Relaxed surfaces of MoAlGe (Fdd2)

Miller indices refer to the conventional cell with roughly a = 4.9 Å, b = 8.9 Å, c = 8.4 Å. A slab's termination, or an adsorbate's site, needn't be the most stable one. Unless it was free, the lattice is the bulk crystal's, which may come from another functional.

A (110) slab with N added as an adsorbate (16 Al, 16 Ge, 16 Mo and 1 N atoms), relaxed in RPBE with the first 24 atoms held:
49
Lattice="5.0977 8.4794 0 -5.0977 8.4794 0 0 0 21.0273" pbc="T T F"
Al -0.182 0.709 5.89
Ge -0.322 3.717 5.898
Ge -2.838 5.797 5.936
Ge 2.26 5.797 5.936
Al -0.182 9.188 5.89
Al -2.984 11.018 5.914
Al 2.114 11.018 5.914
Ge -0.322 12.196 5.898
Mo -0.248 6.454 6.209
Mo -0.248 14.934 6.209
Mo -2.708 8.386 6.273
Mo 2.39 8.386 6.273
Mo 1.18 4.183 8.055
Mo -1.437 10.635 8.057
Mo 3.661 10.635 8.057
Mo 1.18 12.663 8.055
Al -1.386 5.019 8.158
Ge -3.988 9.82 8.182
Ge 1.11 9.82 8.182
Al -1.386 13.498 8.158
Al -3.858 7.042 8.288
Al 1.24 7.042 8.288
Ge -1.298 7.777 8.298
Ge 3.799 7.777 8.298
Ge 2.436 11.914 10.17
Ge -2.641 11.962 10.184
Al -0.087 2.835 10.27
Ge 0.088 5.613 10.295
Al -0.095 11.274 10.276
Ge 0.07 14.112 10.302
Mo 0.026 8.433 10.41
Mo -5.065 8.471 10.412
Al -2.501 9.23 10.408
Al 2.596 9.206 10.401
Mo 2.616 6.319 10.518
Mo -2.479 6.27 10.566
Mo -1.401 4.376 12.156
Mo 1.466 10.668 12.326
Mo -1.422 12.718 12.287
Mo -3.649 10.753 12.396
Al -0.887 15.401 12.549
Al -1.017 7.072 12.631
Ge -1.007 9.928 12.561
Ge 4.02 10.175 12.592
Al 1.106 5.264 12.721
Ge -3.64 8.006 12.708
Ge 1.511 7.968 12.654
Al 1.168 13.38 12.663
N 2.181 3.844 13.423

A (110) slab with N added as an adsorbate (16 Al, 16 Ge, 16 Mo and 1 N atoms), relaxed in RPBE with the first 24 atoms held:
49
Lattice="5.0977 8.4794 0 -5.0977 8.4794 0 0 0 21.0273" pbc="T T F"
Al -0.182 0.709 5.89
Ge -0.322 3.717 5.898
Ge -2.838 5.797 5.936
Ge 2.26 5.797 5.936
Al -0.182 9.188 5.89
Al -2.984 11.018 5.914
Al 2.114 11.018 5.914
Ge -0.322 12.196 5.898
Mo -0.248 6.454 6.209
Mo -0.248 14.934 6.209
Mo -2.708 8.386 6.273
Mo 2.39 8.386 6.273
Mo 1.18 4.183 8.055
Mo -1.437 10.635 8.057
Mo 3.661 10.635 8.057
Mo 1.18 12.663 8.055
Al -1.386 5.019 8.158
Ge -3.988 9.82 8.182
Ge 1.11 9.82 8.182
Al -1.386 13.498 8.158
Al -3.858 7.042 8.288
Al 1.24 7.042 8.288
Ge -1.298 7.777 8.298
Ge 3.799 7.777 8.298
Al -0.037 2.797 10.215
Al -0.034 11.297 10.211
Al -2.542 9.247 10.337
Al 2.53 9.249 10.316
Ge 2.509 12.036 10.269
Ge -2.598 12.055 10.279
Ge 0.083 14.052 10.335
Ge 0.079 5.587 10.399
Mo -2.49 6.381 10.433
Mo 2.624 6.413 10.451
Mo 0.004 8.458 10.459
Mo -0.014 16.919 10.486
Mo 1.373 10.656 12.325
Mo -1.092 12.646 12.259
Mo -0.989 4.111 12.377
Mo -3.744 10.726 12.394
Ge 3.874 9.905 12.464
Ge -1.155 10.04 12.543
Al -1.041 6.827 12.61
Ge -3.594 7.957 12.635
Al 1.491 13.403 12.6
Al -0.878 15.245 12.608
Ge 1.387 7.956 12.681
Al 1.652 5.309 12.781
N 0.636 3.808 13.377

A (110) slab (16 Al, 16 Ge and 16 Mo atoms), relaxed in RPBE with the first 24 atoms held:
48
Lattice="5.0977 8.4794 0 -5.0977 8.4794 0 0 0 21.0273" pbc="T T F"
Al -0.182 0.709 5.89
Ge -0.322 3.717 5.898
Ge -2.838 5.797 5.936
Ge 2.26 5.797 5.936
Al -0.182 9.188 5.89
Al -2.984 11.018 5.914
Al 2.114 11.018 5.914
Ge -0.322 12.196 5.898
Mo -0.248 6.454 6.209
Mo -0.248 14.934 6.209
Mo -2.708 8.386 6.273
Mo 2.39 8.386 6.273
Mo 1.18 4.183 8.055
Mo -1.437 10.635 8.057
Mo 3.661 10.635 8.057
Mo 1.18 12.663 8.055
Al -1.386 5.019 8.158
Ge -3.988 9.82 8.182
Ge 1.11 9.82 8.182
Al -1.386 13.498 8.158
Al -3.858 7.042 8.288
Al 1.24 7.042 8.288
Ge -1.298 7.777 8.298
Ge 3.799 7.777 8.298
Al -0.063 2.805 10.24
Al -0.063 11.284 10.24
Ge -2.623 12.016 10.228
Ge 2.474 12.014 10.226
Ge 0.073 5.585 10.343
Ge 0.07 14.065 10.344
Al -2.531 9.257 10.368
Al 2.567 9.258 10.371
Mo -2.478 6.389 10.476
Mo 2.619 6.394 10.474
Mo 0.002 8.424 10.469
Mo -0.001 16.906 10.469
Mo -1.215 4.155 12.25
Mo -3.668 10.692 12.317
Mo 1.426 10.693 12.318
Mo -1.214 12.628 12.254
Al 1.358 4.947 12.639
Al -0.927 6.786 12.612
Ge -3.598 7.956 12.625
Ge 1.503 7.957 12.631
Ge -1.081 10.038 12.591
Ge 4.018 10.044 12.592
Al 1.355 13.425 12.636
Al -0.937 15.263 12.615
